Relaxed surfaces of GeSc4S3 (R-3m)

Miller indices refer to the conventional cell with roughly a = 3.7 Å, c = 36.7 Å. A slab's termination, or an adsorbate's site, needn't be the most stable one. Unless it was free, the lattice is the bulk crystal's, which may come from another functional.

A (01-18) slab (4 Ge, 12 S and 16 Sc atoms), relaxed in r2SCAN:
32
Lattice="3.742 0 0 0 15.0022 0 0 0 22.9622" pbc="T T F"
Ge 0 11.316 7.198
S 0 7.37 7.432
S 0 0.139 7.489
S 0 3.764 7.462
Sc 1.871 9.369 7.533
Sc 1.871 13.18 7.588
Sc 1.871 1.98 7.794
Sc 1.871 5.553 7.773
Ge 1.871 9.404 10.132
Sc 0 11.298 10.056
S 1.871 13.228 10.143
Sc 0 0.098 10.177
S 1.871 1.906 10.243
Sc 0 3.712 10.154
Sc 0 7.506 10.156
S 1.871 5.581 10.257
S 0 0.029 12.719
S 0 11.356 12.706
Sc 1.871 1.837 12.785
S 0 3.709 12.819
Ge 0 7.534 12.83
Sc 1.871 9.431 12.806
Sc 1.871 13.226 12.808
Sc 1.871 5.639 12.906
Sc 0 11.384 15.189
Sc 0 14.957 15.169
Sc 0 3.757 15.374
Sc 0 7.568 15.429
S 1.871 1.796 15.473
S 1.871 9.567 15.53
S 1.871 13.174 15.5
Ge 1.871 5.621 15.764

A (0 1 -1 11) slab (5 Ge, 15 S and 20 Sc atoms), relaxed in r2SCAN with the first 15 atoms held:
40
Lattice="3.742 0 0 1.871 17.0757 0 0 0 26.1983" pbc="T T F"
Sc 1.871 9.726 11.142
Ge 3.742 11.6 11.454
Sc 1.871 13.475 11.766
S 3.742 15.377 12.105
Sc 3.742 0.154 12.396
S 1.871 1.935 12.618
Sc 3.742 3.716 12.839
S 1.871 5.569 13.131
Sc 3.742 7.471 13.469
Ge 1.871 9.345 13.781
Sc 3.742 11.22 14.094
S 1.871 13.122 14.432
Sc 3.742 14.975 14.724
S 1.871 16.756 14.945
Sc 1.871 1.461 15.166
S 1.871 2.972 7.475
Sc 3.742 4.579 7.901
S 1.871 6.494 7.885
S 1.871 10.054 8.432
Sc 3.742 8.225 8.463
Sc 3.742 11.981 8.884
Ge 1.871 13.927 8.908
Sc 3.742 15.705 9.55
S 3.742 0.519 9.779
Sc 1.871 2.365 9.929
S 3.742 4.172 10.34
Sc 1.871 6.008 10.538
S 3.742 7.828 10.897
S 3.742 3.313 15.443
Sc 1.871 5.206 15.843
Ge 3.742 7.121 16.23
Sc 1.871 9.058 16.352
S 3.742 10.921 16.838
Sc 1.871 12.762 16.855
Sc 1.871 16.286 17.331
S 3.742 14.469 17.413
S 1.871 0.937 17.85
Sc 3.742 2.744 17.934
Ge 1.871 4.475 18.701
Sc 3.742 6.218 18.659
